Relaxed structures from a DFT study of an O vacancy near the interface of amorphous Al2O3 on amorphous InGaZnO4

They can include metastable forms and reference structures, such as a clean host or a free molecule. Learned potentials proposed many of the starting structures, and made any amorphous part.

A reaction's end (Al52Ga20HIn20O157Zn20, charge +1), relaxed in r2SCAN:
270
Lattice="11 0 0 0 11 0 0 0 25.6374" pbc="T T T"
O 7.569 9.425 0.102
O 0.211 9.903 0.187
Ga 8.346 3.697 0.309
In 2.595 4.008 0.48
Zn 6.864 0.141 0.643
Zn 3.538 0.575 0.681
O 6.595 6.967 0.792
H 7.522 6.633 0.905
In 9.362 9.055 1.038
O 8.836 5.357 1.135
O 3.937 5.535 1.104
In 10.864 6.112 1.141
O 1.256 7.736 1.12
O 5.827 3.226 1.207
Ga 5.752 5.193 1.156
In 3.346 7.553 1.151
O 3.053 2.256 1.636
O 9.197 2.694 1.611
O 3.295 9.804 1.57
O 0.423 0.893 1.728
Zn 0.111 2.842 1.655
Zn 1.407 9.797 1.797
O 0.96 4.5 2.154
O 5.764 0.254 2.305
O 9.648 7.503 2.546
O 8.787 10.554 2.455
Ga 5.825 2.073 2.59
O 6.371 5.466 2.962
O 4.343 7.678 2.993
Ga 10.353 0.269 3.097
Zn 8.476 5.793 3.104
Ga 2.848 2.025 3.442
In 4.293 9.869 3.449
Zn 8.884 2.838 3.507
O 0.408 9.715 3.497
O 1.141 6.727 3.688
O 7.219 1.996 3.773
O 4.617 2.623 3.909
Ga 10.791 7.957 3.947
Ga 1.355 4.877 3.963
O 2.895 0.332 4.086
Zn 5.034 4.625 4.112
In 7.409 10.872 4.152
O 1.603 2.998 4.331
O 9.4 4.485 4.309
Zn 2.967 7.084 4.302
In 6.059 7.282 4.29
O 6.056 9.335 4.394
O 10.112 1.429 4.494
O 3.228 5.146 4.55
O 7.946 6.807 5.012
Zn 1.636 10.158 5.025
O 3.027 8.821 5.092
O 8.781 10.049 5.526
Ga 5.651 2.341 5.571
Zn 0.082 2.974 5.643
O 6.209 4.113 5.609
O 10.661 8.086 5.745
O 6.529 0.809 5.916
O 0.858 4.916 5.875
In 8.322 4.9 6.035
O 5.037 6.78 6.094
In 2.756 4.032 6.399
In 9.782 0.547 6.527
O 4.066 2.288 6.595
In 8.695 8.205 6.614
Zn 0.306 6.531 6.747
O 0.854 10.73 6.715
In 3.899 8.283 6.943
O 9.643 2.66 6.988
Zn 2.669 0.906 7.137
O 1.427 2.527 7.17
O 4.128 10.379 7.32
Zn 5.647 5.38 7.405
O 9.432 6.266 7.405
O 1.763 7.679 7.594
In 6.353 10.79 7.685
O 7.02 8.768 7.78
O 7.418 4.454 7.864
Ga 0.815 9.281 7.899
O 3.983 4.489 8.014
O 8.421 0.412 8.169
In 8.059 2.556 8.537
O 6.046 1.87 8.617
Ga 4.377 2.702 8.563
O 10.107 9.013 8.581
In 0.233 3.053 8.821
O 3.299 1.158 9.119
Zn 8.56 5.518 9.067
O 4.187 8.311 9.055
Ga 3.859 10.203 9.229
O 5.895 6.11 9.281
O 1.937 9.749 9.354
O 10.936 1.08 9.456
Zn 2.249 7.579 9.575
O 9.439 3.799 9.661
In 6.301 8.137 9.665
O 5.69 10.384 9.805
O 1.69 3.899 10.011
In 9.334 10.965 10.049
Zn 1.619 0.504 10.116
Ga 9.985 7.908 10.123
O 8.311 7.078 10.232
O 4.528 3.411 10.381
Ga 4.687 5.278 10.369
O 0.477 6.912 10.361
Zn 6.075 1.269 10.543
O 8.027 1.542 10.59
O 3.191 6.402 10.775
Ga 2.872 3.004 11.198
O 9.758 9.372 11.292
In 1.199 5.327 11.606
O 2.155 1.399 11.684
In 9.166 2.868 11.747
O 3.392 9.369 11.804
O 5.43 5.93 12.032
Zn 7.524 6.303 11.984
Ga 4.223 7.513 11.972
O 5.9 8.484 11.961
O 5.204 1.224 12.232
O 10.949 3.678 12.266
O 8.109 4.559 12.403
Zn 5.004 10.328 12.392
O 2.835 4.23 12.54
O 10.096 1.05 12.712
Ga 0.913 1.275 13.019
Ga 9.8 8.957 13.105
O 8.307 7.766 13.221
Ga 2.29 9.13 13.299
Zn 4.345 4.896 13.443
O 0.547 8.288 13.402
O 3.254 7.375 13.503
O 0.594 5.622 13.644
Ga 5.929 2.041 13.673
O 7.787 2.195 13.744
Ga 6.694 8.45 13.773
O 1.524 10.761 13.879
O 5.868 3.842 14.023
Al 0.057 4.007 14.06
Al 7.741 4.077 14.061
O 6.252 10.204 14.063
O 0.956 2.502 14.338
Al 0.654 7.003 14.642
O 9.494 9.951 14.603
In 9.311 1.08 14.771
O 9.429 3.819 14.844
O 7.465 5.599 15.044
O 3.125 9.263 15.093
O 5.738 7.63 15.228
O 4.126 5.72 15.34
Al 3.647 7.535 15.32
O 5.318 1.464 15.365
O 10.217 7.259 15.613
Al 1.945 10.465 15.611
O 1.978 6.802 15.746
Al 6.184 10.947 15.665
O 3.069 3.42 15.817
Al 5.825 5.719 15.831
Al 8.656 6.509 16.041
Al 1.406 2.534 16.076
O 0.666 4.279 16.078
Al 2.451 5.07 16.078
Al 9.838 8.996 16.081
O 7.825 0.334 16.216
O 2.247 1.01 16.303
Al 4.601 2.786 16.39
O 8.19 8.259 16.362
O 0.488 9.686 16.357
O 10.527 1.884 16.478
Al 9.821 3.591 16.666
O 5.744 4.126 16.774
O 5.54 9.776 16.807
Al 6.517 8.239 16.935
O 8.074 2.837 17.246
O 8.932 5.169 17.202
O 3.963 7.687 17.3
O 6.64 6.413 17.38
Al 7.276 4.352 17.624
O 2.746 10.194 17.726
Al 7.906 1.178 17.765
O 4.297 1.963 17.911
O 2.528 5.228 17.853
Al 4.197 9.33 17.855
Al 2.643 1.075 18.132
O 1.542 2.591 18.061
Al 1 9.605 18.064
Al 2.733 6.894 18.332
O 10.326 3.531 18.501
O 10.18 9.11 18.518
Al 10.887 1.803 18.642
Al 1.17 4.318 18.645
O 1.378 7.975 18.567
O 6.488 0.579 18.651
O 6.742 8.529 18.724
O 0.867 0.209 18.844
O 9.32 0.83 18.76
O 0.136 5.765 18.906
Al 7.209 6.813 19.148
Al 9.467 5.069 19.199
O 7.455 4.773 19.34
O 8.949 6.856 19.326
Al 10.701 7.46 19.265
Al 5.113 1.567 19.454
Al 9.483 10.308 19.639
O 4.561 9.38 19.655
Al 6.386 10.016 19.772
O 3.341 0.941 19.885
O 3.453 6.767 19.954
O 1.922 4.242 20.348
O 5.96 6.438 20.377
O 0.451 1.921 20.453
O 5.934 2.869 20.468
O 7.992 10.186 20.503
Al 0.978 0.198 20.723
Al 6.165 4.678 20.796
Al 4.839 7.801 20.75
O 5.578 0.405 20.878
O 9.763 4.73 20.932
O 2.118 9.766 20.894
Al 3.779 10.548 20.934
O 0.101 7.507 20.999
Al 2.939 5.511 21.081
O 10.451 10.352 21.074
Al 1.302 3.011 21.474
O 6.168 8.827 21.522
Al 6.589 1.71 21.795
O 4.389 4.699 21.767
Al 0.018 5.818 21.809
Al 1.665 8.167 21.786
O 3.635 8.114 22.086
Al 7.591 9.65 22.131
O 8.251 2.37 22.234
O 1.781 6.276 22.169
O 7.19 4.872 22.312
Al 8.89 4.189 22.384
O 0.994 0.467 22.539
O 2.694 2.462 22.513
O 0.407 3.969 22.628
O 3.879 10.937 22.759
Al 4.141 3.379 22.927
Al 10.597 10.223 22.862
O 7.027 0.157 23.02
O 9.031 9.052 22.982
O 5.598 2.386 23.13
O 9.733 5.932 23.091
Al 2.464 0.847 23.31
O 0.768 8.858 23.273
Al 4.163 8.034 23.727
Al 5.367 10.918 23.745
Al 8.644 1.671 23.845
Al 6.772 5.785 23.771
Al 9.11 7.421 23.779
O 9.973 0.521 24.15
O 5.381 6.798 24.07
O 9.312 3.522 24.211
Al 0.099 3.895 24.323
O 5.346 9.244 24.36
O 4.078 3.523 24.688
O 2.796 8.04 24.802
O 2.138 0.505 24.968
Al 5.74 2.683 25.026
Al 6.615 8.1 24.975
Al 0.964 8.383 24.998
O 6.724 4.533 25.073
O 5.179 0.875 25.241
O 7.508 1.939 25.21
O 0.965 5.138 25.208
O 10.186 7.625 25.209
O 0.592 2.547 25.333
Al 0.41 0.727 25.456

A reaction's end (Al52Ga20HIn20O157Zn20, charge +1), relaxed in r2SCAN:
270
Lattice="11 0 0 0 11 0 0 0 25.6374" pbc="T T T"
O 7.625 9.483 0.232
O 0.295 9.9 0.243
Ga 8.323 3.74 0.336
In 2.577 3.945 0.523
O 5.718 7.144 0.503
Zn 6.978 0.25 0.712
Zn 3.561 0.527 0.7
Ga 5.717 5.286 1.089
O 8.994 5.32 1.107
In 3.597 7.516 1.085
O 1.407 7.704 1.102
In 9.451 9.083 1.102
O 5.87 3.228 1.165
In 10.969 6.129 1.185
O 3.861 5.396 1.292
O 3.104 2.197 1.642
O 9.101 2.643 1.615
O 3.366 9.777 1.579
Zn 0.005 2.869 1.66
O 0.42 0.947 1.751
Zn 1.489 9.634 1.85
O 0.959 4.451 2.176
O 5.821 0.286 2.33
O 8.814 10.596 2.482
Ga 5.822 2.114 2.578
O 9.672 7.523 2.554
O 6.414 5.566 2.855
Zn 8.468 5.807 2.979
Ga 10.394 0.289 3.119
O 4.356 7.687 3.07
Ga 2.866 2.02 3.445
Zn 8.878 2.864 3.528
O 0.423 9.707 3.497
In 4.307 9.87 3.481
O 1.096 6.71 3.674
O 7.189 2.064 3.813
O 4.617 2.677 3.89
Zn 5.026 4.693 3.997
Ga 1.365 4.866 3.973
Ga 10.771 7.957 3.99
O 2.916 0.336 4.113
In 7.416 10.92 4.17
O 9.371 4.543 4.265
Zn 2.922 7.105 4.267
In 6.067 7.325 4.328
O 1.645 2.996 4.361
O 6.061 9.388 4.45
O 10.122 1.459 4.505
O 3.231 5.176 4.556
O 7.959 6.886 5.022
Zn 1.636 10.175 5.04
O 2.997 8.821 5.113
Ga 5.711 2.413 5.524
O 6.2 4.212 5.532
O 8.802 10.064 5.516
Zn 0.129 2.954 5.667
O 10.683 8.106 5.782
O 0.865 4.91 5.884
O 6.591 0.887 5.952
In 8.305 4.975 5.986
O 5.06 6.813 6.128
In 2.796 4.044 6.387
In 9.793 0.549 6.538
O 4.13 2.32 6.584
In 8.702 8.238 6.635
O 0.855 10.742 6.725
Zn 0.307 6.52 6.762
In 3.884 8.287 6.949
O 9.707 2.645 7.025
Zn 2.722 0.926 7.12
O 1.484 2.53 7.18
O 4.14 10.391 7.316
Zn 5.655 5.394 7.39
O 9.426 6.283 7.406
O 1.762 7.674 7.61
In 6.353 10.818 7.685
O 7.424 4.442 7.808
O 7.031 8.802 7.797
Ga 0.818 9.282 7.892
O 3.998 4.508 8.027
O 8.429 0.415 8.175
In 8.071 2.559 8.521
O 6.061 1.881 8.639
Ga 4.397 2.715 8.558
O 10.111 9.02 8.584
In 0.238 3.053 8.807
Zn 8.536 5.517 9.044
O 3.316 1.169 9.12
O 4.192 8.32 9.059
Ga 3.866 10.215 9.227
O 5.923 6.109 9.28
O 1.945 9.757 9.347
O 10.938 1.095 9.485
Zn 2.249 7.595 9.585
O 9.433 3.81 9.653
In 6.303 8.145 9.662
O 5.687 10.394 9.82
O 1.689 3.898 10.008
In 9.337 10.965 10.048
Zn 1.629 0.513 10.106
Ga 9.984 7.904 10.116
O 8.312 7.075 10.227
Ga 4.689 5.283 10.347
O 4.533 3.416 10.383
O 0.481 6.921 10.372
Zn 6.082 1.284 10.554
O 8.033 1.54 10.594
O 3.194 6.402 10.77
Ga 2.875 3.001 11.19
O 9.754 9.367 11.288
In 1.205 5.327 11.599
O 2.16 1.396 11.688
In 9.171 2.875 11.726
O 3.386 9.365 11.812
O 5.428 5.929 12.024
Zn 7.519 6.292 11.967
Ga 4.218 7.511 11.971
O 5.895 8.482 11.959
O 5.2 1.227 12.238
O 10.948 3.686 12.257
O 8.104 4.55 12.402
Zn 5.008 10.329 12.37
O 2.832 4.223 12.537
O 10.096 1.063 12.719
Ga 0.916 1.273 13.02
Ga 9.793 8.941 13.091
O 8.301 7.75 13.219
Ga 2.285 9.13 13.304
Zn 4.343 4.893 13.426
O 0.543 8.283 13.403
O 3.25 7.371 13.505
Ga 5.918 2.042 13.682
O 0.614 5.61 13.653
O 7.774 2.191 13.76
Ga 6.688 8.442 13.762
O 1.511 10.757 13.889
O 5.861 3.845 14.031
Al 0.052 4 14.044
Al 7.739 4.067 14.059
O 6.248 10.195 14.059
O 0.956 2.505 14.339
Al 0.656 6.997 14.64
O 9.478 9.945 14.58
In 9.304 1.077 14.765
O 9.432 3.82 14.838
O 7.461 5.584 15.05
O 3.104 9.251 15.106
O 5.734 7.616 15.225
O 4.115 5.708 15.339
Al 3.638 7.524 15.317
O 5.312 1.457 15.373
O 10.209 7.253 15.597
Al 1.923 10.455 15.624
Al 6.183 10.94 15.659
O 3.06 3.407 15.825
Al 5.815 5.696 15.821
O 1.97 6.795 15.759
Al 8.655 6.499 16.033
Al 9.82 8.989 16.046
Al 1.396 2.525 16.079
O 0.658 4.27 16.105
Al 2.442 5.057 16.075
O 7.825 0.319 16.218
O 2.235 1.001 16.31
Al 4.59 2.773 16.4
O 8.184 8.247 16.364
O 0.455 9.683 16.372
O 10.52 1.877 16.479
Al 9.823 3.588 16.66
O 5.735 4.112 16.781
O 5.531 9.77 16.798
Al 6.502 8.225 16.921
O 8.073 2.83 17.232
O 8.937 5.166 17.2
O 3.957 7.681 17.291
O 6.636 6.392 17.38
Al 7.28 4.347 17.607
O 2.716 10.184 17.728
Al 7.898 1.173 17.761
Al 4.177 9.331 17.83
O 4.282 1.955 17.924
O 2.514 5.216 17.851
Al 2.626 1.067 18.142
O 1.527 2.578 18.07
Al 0.971 9.599 18.081
Al 2.714 6.887 18.307
O 10.316 3.527 18.507
Al 10.872 1.798 18.645
Al 1.153 4.307 18.633
O 1.363 7.964 18.575
O 10.175 9.107 18.568
O 6.479 0.579 18.652
O 6.72 8.514 18.713
O 9.304 0.832 18.77
O 0.843 0.207 18.859
O 0.132 5.757 18.941
Al 7.201 6.812 19.134
Al 9.462 5.056 19.212
O 7.48 4.734 19.335
O 8.934 6.841 19.332
Al 10.683 7.457 19.281
Al 5.099 1.555 19.465
O 4.539 9.374 19.629
Al 9.472 10.316 19.66
Al 6.371 10.005 19.764
O 3.326 0.926 19.894
O 3.453 6.735 19.922
O 1.909 4.211 20.339
O 5.95 6.393 20.356
O 0.42 1.923 20.47
O 5.918 2.864 20.498
O 7.975 10.174 20.501
Al 0.945 0.205 20.739
Al 4.828 7.785 20.689
Al 6.247 4.652 20.771
O 5.56 0.388 20.876
O 2.071 9.774 20.882
Al 3.751 10.515 20.93
O 9.746 4.732 20.959
Al 2.889 5.499 21.041
O 0.058 7.52 21.021
O 10.414 10.37 21.114
Al 1.283 3.006 21.486
O 6.167 8.788 21.462
Al 6.586 1.671 21.82
O 4.316 4.711 21.829
Al 10.99 5.83 21.826
Al 1.633 8.185 21.777
O 3.609 8.166 22.005
O 1.768 6.294 22.142
Al 7.569 9.617 22.12
O 8.249 2.354 22.254
O 7.199 4.882 22.335
Al 8.883 4.173 22.408
O 2.679 2.433 22.51
O 0.982 0.464 22.557
O 0.412 3.991 22.642
H 4.706 5.8 22.849
O 3.872 10.895 22.769
Al 4.119 3.331 22.947
Al 10.591 10.236 22.898
O 6.999 0.117 22.995
O 8.998 9.046 23.02
O 5.591 2.371 23.14
O 9.704 5.954 23.122
Al 2.463 0.821 23.317
O 0.762 8.86 23.291
O 5.12 6.446 23.506
Al 4.172 8.002 23.628
Al 5.372 10.846 23.738
Al 6.811 5.857 23.791
Al 9.174 7.456 23.837
Al 8.696 1.709 23.874
O 9.983 0.513 24.201
O 9.323 3.522 24.214
O 5.447 9.111 24.217
Al 0.113 3.912 24.346
O 4.079 3.494 24.703
O 2.865 8.04 24.752
O 2.162 0.515 24.981
Al 5.709 2.61 25.037
Al 1.049 8.383 25.015
O 6.764 4.661 25.12
O 5.201 0.792 25.235
O 7.499 1.948 25.184
O 1.003 5.141 25.214
O 10.239 7.658 25.247
Al 6.669 8.22 25.175
O 0.598 2.558 25.353
Al 0.453 0.73 25.52

A reaction's end (Al52Ga20HIn20O157Zn20, charge +1), relaxed in r2SCAN:
270
Lattice="11 0 0 0 11 0 0 0 25.6374" pbc="T T T"
O 7.582 9.316 0.106
Ga 8.4 3.746 0.185
O 0.249 9.852 0.196
In 2.632 3.981 0.528
Zn 3.497 0.546 0.702
O 5.763 7.231 0.727
Zn 6.606 10.761 0.825
Ga 5.745 5.333 1.099
O 8.993 5.318 1.077
In 3.607 7.538 1.095
O 1.402 7.683 1.097
In 9.39 9.016 1.07
O 5.831 3.229 1.187
In 10.975 6.097 1.2
O 3.885 5.417 1.306
O 9.111 2.667 1.548
O 3.024 2.206 1.641
Zn 0.021 2.837 1.6
O 3.33 9.8 1.6
O 0.366 0.895 1.699
Zn 1.442 9.626 1.812
O 0.962 4.416 2.172
O 5.707 0.242 2.423
O 9.643 7.494 2.547
O 8.743 10.512 2.458
Ga 5.841 2.093 2.56
O 6.41 5.544 2.889
Zn 8.455 5.763 2.935
Ga 10.321 0.254 3.061
O 4.29 7.688 3.113
Zn 8.871 2.859 3.446
Ga 2.845 2.013 3.453
O 0.377 9.69 3.473
In 4.224 9.85 3.545
O 1.052 6.683 3.668
O 7.208 2.013 3.773
O 4.612 2.645 3.874
Zn 4.995 4.667 3.978
Ga 1.341 4.845 3.97
Ga 10.733 7.942 3.979
O 2.861 0.343 4.158
O 9.355 4.519 4.249
In 7.372 10.885 4.173
Zn 2.868 7.089 4.289
In 6.039 7.304 4.309
O 1.63 2.987 4.383
O 10.099 1.429 4.455
O 6.006 9.367 4.493
O 3.208 5.159 4.556
O 7.924 6.875 5.037
Zn 1.549 10.168 5.03
O 2.915 8.813 5.14
Ga 5.674 2.401 5.52
O 6.176 4.19 5.519
O 8.768 10.038 5.497
Zn 0.102 2.954 5.657
O 10.66 8.106 5.775
O 6.569 0.886 5.941
O 0.846 4.91 5.891
In 8.284 4.956 5.962
O 5.031 6.809 6.127
In 2.771 4.042 6.393
In 9.76 0.549 6.472
O 4.104 2.312 6.587
In 8.667 8.215 6.612
O 0.813 10.745 6.735
Zn 0.287 6.524 6.759
In 3.862 8.286 6.945
O 9.686 2.636 6.993
Zn 2.695 0.922 7.112
O 1.46 2.525 7.187
O 4.122 10.392 7.313
Zn 5.64 5.39 7.373
O 9.409 6.281 7.401
O 1.732 7.681 7.626
In 6.335 10.809 7.67
O 7.406 4.434 7.791
O 7.032 8.805 7.808
Ga 0.8 9.292 7.905
O 3.992 4.502 8.025
O 8.421 0.413 8.128
In 8.063 2.547 8.49
O 6.056 1.869 8.63
Ga 4.392 2.709 8.55
O 10.101 9.039 8.628
In 0.233 3.049 8.817
Zn 8.514 5.513 9.027
O 3.305 1.173 9.129
O 4.179 8.325 9.055
Ga 3.855 10.223 9.223
O 5.924 6.111 9.269
O 1.934 9.77 9.356
O 10.927 1.12 9.562
O 9.408 3.793 9.628
Zn 2.253 7.613 9.589
In 6.293 8.145 9.661
O 5.677 10.388 9.815
O 1.712 3.899 9.99
In 9.339 10.905 9.967
Zn 1.624 0.517 10.142
Ga 9.982 7.893 10.144
O 8.315 7.059 10.234
Ga 4.699 5.28 10.341
O 4.554 3.413 10.375
O 0.494 6.933 10.389
Zn 6.091 1.269 10.542
O 8.046 1.48 10.58
O 3.207 6.41 10.767
Ga 2.894 2.999 11.172
O 9.754 9.367 11.307
In 1.258 5.345 11.578
O 2.177 1.412 11.716
In 9.164 2.834 11.689
O 3.398 9.369 11.819
O 5.443 5.926 12.018
Zn 7.53 6.267 11.964
Ga 4.234 7.511 11.975
O 5.909 8.481 11.961
O 5.234 1.221 12.239
O 10.935 3.714 12.154
O 8.131 4.526 12.407
Zn 5.031 10.325 12.368
O 2.859 4.23 12.514
O 10.138 1.125 12.794
Ga 0.959 1.314 13.074
Ga 9.809 8.922 13.101
O 8.319 7.725 13.226
Ga 2.302 9.142 13.311
Zn 4.364 4.888 13.428
O 0.571 8.277 13.409
O 3.27 7.371 13.51
Ga 5.949 2.035 13.682
O 0.651 5.584 13.669
O 7.805 2.199 13.806
Ga 6.712 8.434 13.764
Al 10.991 3.999 13.896
O 1.532 10.778 13.909
O 5.877 3.836 14.023
Al 7.758 4.066 14.069
O 6.278 10.19 14.059
O 0.987 2.624 14.348
Al 0.694 6.984 14.64
O 9.493 9.917 14.595
In 9.321 1.046 14.79
O 9.481 3.899 14.854
O 7.469 5.581 15.053
O 3.127 9.257 15.105
O 5.758 7.621 15.231
O 4.148 5.712 15.341
Al 3.67 7.53 15.318
O 5.33 1.448 15.369
O 10.248 7.237 15.598
Al 1.953 10.463 15.638
Al 6.206 10.933 15.658
O 3.074 3.417 15.839
Al 5.838 5.707 15.843
O 2.005 6.786 15.759
Al 8.695 6.473 16.012
Al 1.395 2.549 16.103
Al 2.508 5.074 16.113
Al 9.85 8.969 16.067
O 7.844 0.3 16.23
O 2.235 1.022 16.309
O 10.532 1.89 16.44
Al 4.61 2.771 16.388
O 0.712 4.277 16.417
O 8.216 8.212 16.372
O 0.48 9.69 16.368
Al 9.835 3.589 16.685
O 5.749 4.11 16.781
O 5.566 9.767 16.806
Al 6.535 8.219 16.935
O 8.075 2.821 17.226
O 8.925 5.167 17.219
O 3.998 7.696 17.291
O 6.631 6.395 17.406
Al 7.285 4.338 17.623
O 2.744 10.195 17.711
Al 7.921 1.165 17.766
Al 4.208 9.344 17.835
O 4.303 1.941 17.903
O 2.615 5.233 17.889
Al 2.648 1.068 18.143
O 1.543 2.55 18.13
Al 1.003 9.594 18.072
Al 2.782 6.902 18.332
Al 1.12 4.339 18.447
O 10.276 3.484 18.542
O 1.4 7.952 18.511
O 10.185 9.071 18.526
O 6.503 0.564 18.658
Al 10.898 1.795 18.71
O 6.79 8.519 18.723
O 9.334 0.81 18.764
O 0.078 5.745 18.826
O 0.856 0.186 18.878
Al 9.457 5.025 19.25
Al 7.231 6.803 19.154
Al 10.732 7.43 19.227
O 7.477 4.736 19.348
Al 5.116 1.529 19.437
O 8.957 6.829 19.478
O 4.584 9.38 19.627
Al 9.498 10.283 19.638
Al 6.409 9.995 19.768
O 3.38 0.909 19.884
O 3.497 6.777 19.953
O 1.804 4.351 20.346
O 5.954 2.843 20.433
O 5.982 6.416 20.377
O 0.44 1.903 20.511
O 8.01 10.204 20.515
Al 4.873 7.799 20.723
Al 0.96 0.174 20.754
Al 6.162 4.657 20.779
O 5.604 0.37 20.901
O 0.279 7.415 20.904
O 2.107 9.772 20.872
Al 3.776 10.502 20.949
O 9.788 4.647 20.997
Al 2.987 5.498 21.05
O 10.454 10.288 21.084
Al 1.313 3.045 21.451
O 6.21 8.809 21.464
Al 6.555 1.704 21.736
O 4.406 4.617 21.707
Al 0.242 5.716 21.723
Al 1.723 8.166 21.776
H 9.359 6.728 21.888
O 3.67 8.248 22.012
Al 7.596 9.618 22.118
O 8.25 2.227 22.23
O 1.932 6.3 22.214
Al 8.829 3.956 22.331
O 7.213 4.794 22.29
O 2.677 2.449 22.486
O 0.968 0.426 22.567
O 0.531 4.073 22.646
O 9.765 6.412 22.719
O 3.861 10.957 22.767
Al 4.139 3.334 22.922
Al 10.612 10.166 22.875
O 9.006 9.063 23.009
O 7.078 0.113 23.081
O 5.553 2.259 23.11
Al 2.435 0.849 23.315
O 0.793 8.818 23.261
Al 4.197 8.059 23.645
Al 6.817 5.78 23.73
Al 5.349 10.974 23.75
Al 8.407 1.26 23.775
O 5.437 6.816 23.758
Al 9.068 7.521 23.926
O 9.909 0.401 24.148
O 9.343 3.979 24.091
Al 0.117 3.919 24.322
O 5.372 9.275 24.285
O 4.104 3.491 24.676
O 2.87 8.036 24.757
O 2.12 0.538 24.977
O 7.544 2.125 25.028
Al 6.501 8.056 25.017
Al 1.051 8.338 24.993
Al 5.763 2.671 25.069
O 6.703 4.665 25.118
O 1.037 5.099 25.229
O 10.258 7.582 25.223
O 5.243 0.833 25.314
O 0.426 2.495 25.263
Al 0.371 0.688 25.468
